Relaxed crystal structures

DyMn6Al6 (Imm2), relaxed in r2SCAN:
{"group": "Imm2", "cell": {"a": 8.753, "b": 9.003, "c": 5.136}, "sites": [["Dy", "2a", 0, 0, 0], ["Mn", "4c", 0.2364, 0, 0.4894], ["Mn", "8e", 0.249, 0.2547, 0.7597], ["Al", "4c", 0.3434, 0, 0.9711], ["Al", "4d", 0, 0.1938, 0.5102], ["Al", "4d", 0, 0.3507, 0.0267]]}

Mn6OsIr6 (I4mm), relaxed in r2SCAN:
{"group": "I4mm", "cell": {"a": 2.732, "c": 47.53}, "sites": [["Os", "2a", 0, 0, 0], ["Ir", "2a", 0, 0, 0.5385], ["Mn", "2a", 0, 0, 0.0788], ["Ir", "2a", 0, 0, 0.617], ["Mn", "2a", 0, 0, 0.1551], ["Ir", "2a", 0, 0, 0.6933], ["Mn", "2a", 0, 0, 0.2314], ["Ir", "2a", 0, 0, 0.7695], ["Mn", "2a", 0, 0, 0.3076], ["Ir", "2a", 0, 0, 0.8457], ["Mn", "2a", 0, 0, 0.3839], ["Ir", "2a", 0, 0, 0.9221], ["Mn", "2a", 0, 0, 0.4601]]}

WMn6Ir6 (I4/mmm), relaxed in r2SCAN:
{"group": "I4/mmm", "cell": {"a": 2.767, "c": 47.406}, "sites": [["W", "2a", 0, 0, 0], ["Ir", "4e", 0, 0, 0.4603], ["Mn", "4e", 0, 0, 0.0789], ["Ir", "4e", 0, 0, 0.3836], ["Mn", "4e", 0, 0, 0.1542], ["Ir", "4e", 0, 0, 0.3076], ["Mn", "4e", 0, 0, 0.229]]}

ReMn6Ir6 (I4mm), relaxed in r2SCAN:
{"group": "I4mm", "cell": {"a": 2.748, "c": 47.708}, "sites": [["Re", "2a", 0, 0, 0], ["Ir", "2a", 0, 0, 0.5396], ["Mn", "2a", 0, 0, 0.078], ["Mn", "2a", 0, 0, 0.62], ["Ir", "2a", 0, 0, 0.1566], ["Mn", "2a", 0, 0, 0.6949], ["Ir", "2a", 0, 0, 0.2327], ["Mn", "2a", 0, 0, 0.7703], ["Ir", "2a", 0, 0, 0.308], ["Mn", "2a", 0, 0, 0.8458], ["Ir", "2a", 0, 0, 0.3836], ["Mn", "2a", 0, 0, 0.9213], ["Ir", "2a", 0, 0, 0.4614]]}

ReMn6Ir6 (Immm), relaxed in r2SCAN:
{"group": "Immm", "cell": {"a": 2.742, "b": 3.714, "c": 35.273}, "sites": [["Re", "2a", 0, 0, 0], ["Ir", "4i", 0, 0, 0.4612], ["Mn", "4i", 0, 0, 0.078], ["Ir", "4i", 0, 0, 0.3844], ["Mn", "4i", 0, 0, 0.154], ["Ir", "4i", 0, 0, 0.3065], ["Mn", "4i", 0, 0, 0.2291]]}

Mn7Ir6 (I4/mmm), relaxed in r2SCAN:
{"group": "I4/mmm", "cell": {"a": 2.745, "c": 47.145}, "sites": [["Mn", "2a", 0, 0, 0], ["Mn", "4e", 0, 0, 0.0764], ["Mn", "4e", 0, 0, 0.1529], ["Mn", "4e", 0, 0, 0.2288], ["Ir", "4e", 0, 0, 0.3085], ["Ir", "4e", 0, 0, 0.3853], ["Ir", "4e", 0, 0, 0.4618]]}

TcMn6Ir6 (Immm), relaxed in r2SCAN:
{"group": "Immm", "cell": {"a": 2.742, "b": 3.703, "c": 35.299}, "sites": [["Tc", "2a", 0, 0, 0], ["Ir", "4i", 0, 0, 0.4611], ["Mn", "4i", 0, 0, 0.0777], ["Ir", "4i", 0, 0, 0.3844], ["Mn", "4i", 0, 0, 0.154], ["Ir", "4i", 0, 0, 0.3065], ["Mn", "4i", 0, 0, 0.2292]]}

TcMn6Ir6 (I4/mmm), relaxed in r2SCAN:
{"group": "I4/mmm", "cell": {"a": 2.744, "c": 47.677}, "sites": [["Tc", "2a", 0, 0, 0], ["Ir", "4e", 0, 0, 0.4608], ["Mn", "4e", 0, 0, 0.0784], ["Ir", "4e", 0, 0, 0.3838], ["Mn", "4e", 0, 0, 0.154], ["Ir", "4e", 0, 0, 0.3077], ["Mn", "4e", 0, 0, 0.2291]]}

ReMn6Ir6 (P4/mmm), relaxed in r2SCAN:
{"group": "P4/mmm", "cell": {"a": 2.745, "c": 47.721}, "sites": [["Ir", "1c", 0.5, 0.5, 0], ["Re", "2g", 0, 0, 0.041], ["Ir", "2h", 0.5, 0.5, 0.0789], ["Mn", "2g", 0, 0, 0.1194], ["Ir", "2h", 0.5, 0.5, 0.1573], ["Mn", "2g", 0, 0, 0.195], ["Ir", "2h", 0.5, 0.5, 0.2327], ["Mn", "2g", 0, 0, 0.2705], ["Ir", "2h", 0.5, 0.5, 0.3087], ["Mn", "2g", 0, 0, 0.3455], ["Mn", "2h", 0.5, 0.5, 0.3873], ["Ir", "2g", 0, 0, 0.4241], ["Mn", "2h", 0.5, 0.5, 0.4623], ["Ir", "1b", 0, 0, 0.5]]}

TcMn6Ir6 (Pmmm), relaxed in r2SCAN:
{"group": "Pmmm", "cell": {"a": 2.748, "b": 3.703, "c": 35.345}, "sites": [["Ir", "1f", 0.5, 0.5, 0], ["Tc", "2q", 0, 0, 0.0379], ["Ir", "2t", 0.5, 0.5, 0.077], ["Mn", "2q", 0, 0, 0.1172], ["Ir", "2t", 0.5, 0.5, 0.1543], ["Mn", "2q", 0, 0, 0.1926], ["Ir", "2t", 0.5, 0.5, 0.2315], ["Mn", "2q", 0, 0, 0.2699], ["Ir", "2t", 0.5, 0.5, 0.3093], ["Mn", "2q", 0, 0, 0.345], ["Mn", "2t", 0.5, 0.5, 0.3866], ["Ir", "2q", 0, 0, 0.4223], ["Mn", "2t", 0.5, 0.5, 0.4615], ["Ir", "1c", 0, 0, 0.5]]}

TcMn6Ir6 (P4/mmm), relaxed in r2SCAN:
{"group": "P4/mmm", "cell": {"a": 2.741, "c": 47.71}, "sites": [["Ir", "1c", 0.5, 0.5, 0], ["Tc", "2g", 0, 0, 0.0407], ["Ir", "2h", 0.5, 0.5, 0.0792], ["Mn", "2g", 0, 0, 0.1189], ["Ir", "2h", 0.5, 0.5, 0.1567], ["Mn", "2g", 0, 0, 0.1945], ["Ir", "2h", 0.5, 0.5, 0.2323], ["Mn", "2g", 0, 0, 0.2701], ["Ir", "2h", 0.5, 0.5, 0.3083], ["Mn", "2g", 0, 0, 0.3452], ["Mn", "2h", 0.5, 0.5, 0.3871], ["Ir", "2g", 0, 0, 0.424], ["Mn", "2h", 0.5, 0.5, 0.4622], ["Ir", "1b", 0, 0, 0.5]]}

TcMn6Ir6 (Cmcm), relaxed in r2SCAN:
{"group": "Cmcm", "cell": {"a": 36.771, "b": 4.542, "c": 4.363}, "sites": [["Tc", "4c", 0, 0.3286, 0.25], ["Ir", "8g", 0.0378, 0.8216, 0.25], ["Mn", "8g", 0.0749, 0.3137, 0.25], ["Ir", "8g", 0.1126, 0.81, 0.25], ["Mn", "8g", 0.1515, 0.2857, 0.25], ["Ir", "8g", 0.1918, 0.7666, 0.25], ["Mn", "8g", 0.2312, 0.2643, 0.25]]}

TcMn6Ir6 (P4/m), relaxed in r2SCAN:
{"group": "P4/m", "cell": {"a": 9.851, "c": 3.657}, "sites": [["Tc", "1a", 0, 0, 0], ["Tc", "1d", 0.5, 0.5, 0.5], ["Mn", "4j", 0.0786, 0.3884, 0], ["Mn", "4j", 0.1537, 0.7705, 0], ["Mn", "4j", 0.3069, 0.5392, 0], ["Ir", "4k", 0.5788, 0.8853, 0.5], ["Ir", "4k", 0.652, 0.2714, 0.5], ["Ir", "4k", 0.8065, 0.0387, 0.5]]}
